Relaxed point defects in ScHf3Zr5N17Li18 (P1)

Each is one defect in a periodic cell, named by the atoms that it adds and removes. Nearby atoms may have rearranged, and its site needn't be the most stable one. Unless it was free, the lattice is the bulk crystal's, which may come from another functional.

One N vacancy (Hf9Li54N50Sc3Zr15, net moment 1 μB), relaxed in r2SCAN:
131
Lattice="4.9115 -8.495 -5.4297 -4.9065 -8.4955 5.435 -19.6345 -16.9865 5.4344" pbc="T T T"
N 3.261 -9.456 -4.231
Li -0.02 -13.222 -3.332
Li 1.638 -10.403 -3.322
Li -3.344 -15.086 -2.126
Li 1.631 -12.264 -2.084
Li -1.631 -12.235 -2.086
Li 0.01 -9.435 -2.066
Li 1.624 -6.633 -2.116
N -6.547 -18.862 -1.206
N -4.906 -16.046 -1.203
N -3.247 -13.236 -1.204
N -0.025 -13.239 -1.166
N -1.641 -10.359 -1.21
N -0.007 -7.548 -1.219
Zr -9.833 -22.663 0.04
Hf -11.446 -19.797 0.033
Zr -8.19 -19.784 0.031
Hf -6.584 -16.984 -0.021
Zr -4.893 -14.172 0.005
Hf -1.707 -14.011 0.008
Hf -6.536 -11.29 0.048
Zr -3.298 -11.263 0.014
Hf -1.655 -8.494 -0.015
Hf -1.627 -2.788 0.019
Zr -3.317 -17.033 0.078
N -11.434 -23.613 1.217
N -9.827 -20.758 1.221
N -6.538 -20.783 1.205
N -13.08 -20.746 1.222
N -11.464 -17.948 1.208
N -8.147 -17.935 1.208
N -4.894 -17.925 1.223
N -6.547 -15.107 1.205
N -3.244 -15.085 1.189
N -8.171 -12.267 1.206
N -1.624 -12.297 1.226
N -4.918 -12.249 1.221
N -6.565 -9.459 1.194
N -3.244 -9.44 1.205
N -1.64 -6.609 1.2
N -3.28 -3.784 1.212
Li -16.361 -24.554 2.039
Li -6.586 -7.595 1.992
Li -14.729 -27.365 2.104
Li -12.99 -24.577 2.126
Li -9.801 -24.589 2.068
Li -14.681 -21.653 2.142
Li -11.481 -21.714 2.083
Li -8.139 -21.713 2.08
Li -6.532 -18.856 2.088
Li -13.089 -18.844 2.089
Li -9.813 -18.835 2.078
Li -11.484 -16.069 2.09
Li -8.134 -16.077 2.087
Li -4.937 -16.055 2.091
Li -9.817 -13.192 2.093
Li -6.559 -13.226 2.074
Li -3.287 -13.199 2.107
Li -8.205 -10.349 2.075
Li -4.895 -10.322 2.073
Li -3.243 -7.593 2.093
Li -11.391 -23.601 3.328
Li -9.816 -20.759 3.344
Li -16.363 -20.726 3.336
Li -13.059 -20.705 3.345
Li -11.438 -17.949 3.347
Li -8.18 -17.933 3.344
Li -13.137 -15.111 3.317
Li -6.52 -15.109 3.332
Li -11.461 -12.224 3.324
Li -8.168 -12.225 3.328
Li -6.544 -9.533 3.323
Li -16.355 -26.421 3.353
Li -13.102 -26.445 3.355
Li -14.73 -17.941 3.355
Li -4.924 -12.246 3.352
Li -9.804 -9.437 3.376
Li -3.289 -9.443 3.368
Li -14.71 -23.636 3.451
Li -9.811 -15.131 3.45
Li -4.898 -6.642 3.502
N -16.375 -30.207 4.226
N -17.985 -27.379 4.228
N -14.735 -27.396 4.233
N -16.361 -24.505 4.243
N -13.058 -24.528 4.242
N -17.976 -21.724 4.213
N -14.731 -21.739 4.247
N -11.453 -21.706 4.222
N -16.364 -18.87 4.223
N -13.073 -18.879 4.221
N -9.818 -18.899 4.226
N -14.744 -16.048 4.211
N -11.458 -16.008 4.228
N -8.165 -16.027 4.237
N -13.073 -13.227 4.208
N -9.828 -13.238 4.236
N -6.551 -13.215 4.221
N -8.165 -10.388 4.236
N -4.923 -10.407 4.242
Hf -16.438 -22.614 5.325
Zr -13.002 -22.614 5.331
Sc -9.816 -17.064 5.349
Hf -11.552 -14.122 5.314
Zr -8.1 -14.122 5.334
Zr -17.945 -31.131 5.364
Sc -14.731 -25.571 5.367
Zr -17.967 -25.474 5.433
Hf -16.366 -16.987 5.421
Zr -13.069 -16.994 5.401
Zr -19.607 -28.289 5.466
Zr -19.636 -22.661 5.46
Zr -18.002 -19.795 5.466
Zr -14.728 -19.817 5.457
Sc -19.565 -17.099 5.451
Zr -9.822 -11.352 5.451
N -19.643 -26.419 6.643
N -17.984 -23.581 6.632
N -16.354 -20.782 6.64
N -14.731 -17.937 6.636
N -13.072 -15.088 6.621
N -19.641 -20.762 6.654
N -17.97 -17.937 6.652
Li -21.27 -27.339 7.522
Li -19.649 -24.568 7.507
Li -21.298 -21.708 7.513
Li -17.969 -21.717 7.512
Li -16.347 -18.843 7.522
Li -21.253 -23.601 8.768
Li -19.638 -20.776 8.789
N -22.89 -24.536 9.694
